Crystal record: Cs2Li2OIBr (I4mm)

This crystal was modelled from Cs2Rb2OBr2 (I4/mmm; itself a constructed crystal) by replacing 50% of the Br by I in an ordered pattern, then replacing Rb by Li.

Structure relaxed by r2SCAN in our DFT code. Also run on that structure: G0W0@PBEsol (VASP).

Computing times, on virtual CPUs of a shared Intel Xeon server
Method | k-points | One run
r2SCAN (our DFT code) | 5×5×5 | 75 s on 1 CPU
r2SCAN+D3(BJ)-ATM (our DFT code) | 5×5×5 | 35 s on 1 CPU
DSH (VASP) | 3×3×3 | not given
HSE06 (VASP) | 3×3×3 | not given
G0W0@PBEsol (VASP) | 3×3×3 | not given
evGW0@PBEsol (VASP) | 3×3×3 | not given
One run is the wall time to compute the 7-atom cell from scratch, at fixed geometry with those k-points, plus any analysis of its bands, orbitals and charges, which differs between methods. One run of DSH (VASP) leaves out the run for its permittivity. Semilocal runs correct the energies, forces and stresses of HSE06 (VASP) for a coarse k-mesh, and a single run's time leaves them out.

A machine-learned potential finds that this structure, once disturbed, distorts and gains at least 187 meV per atom. The G0W0@PBEsol gap is rough, as its basis and k-mesh aren't fully converged. Spin-orbit coupling is left out of the properties listed below, though the crystal holds I. The formation energy's elemental references include the Br2 molecule and the I2 molecule.

data_Cs2Li2OIBr
_symmetry_space_group_name_H-M 'I4mm'
_symmetry_Int_Tables_number 107
_cell_length_a 4.778
_cell_length_b 4.778
_cell_length_c 17.922
_cell_angle_alpha 90
_cell_angle_beta 90
_cell_angle_gamma 90
loop_
_atom_site_label
_atom_site_fract_x
_atom_site_fract_y
_atom_site_fract_z
O1 0 0 0.9995
I1 0 0 0.605
Br1 0 0 0.3868
Li1 0 0.5 0.4991
Cs1 0 0 0.8469
Cs2 0 0 0.1638

Band gap (eV): r2SCAN gives 2.23, G0W0@PBEsol gives 3.08
Formation energy (eV/atom): r2SCAN gives −1.550
Volume per atom (Å³): r2SCAN gives 29.23
Harmonic-mean electron mass (m_e): r2SCAN gives 0.621

In r2SCAN the gap is direct; the valence edge is mainly O p; the conduction edge is mainly Cs d. The self-consistent evGW0@PBEsol in the program VASP gives a band gap of 3.33 eV. The hybrid DSH in the program VASP disagrees on the band gap, giving 4.72 eV. Local-orbital PBEsol in the program CP2K disagrees on the harmonic-mean electron mass, giving 0.314 m_e.

At 0 K, r2SCAN finds it unstable, with imaginary vibration at the zone centre (down to 303i cm⁻¹).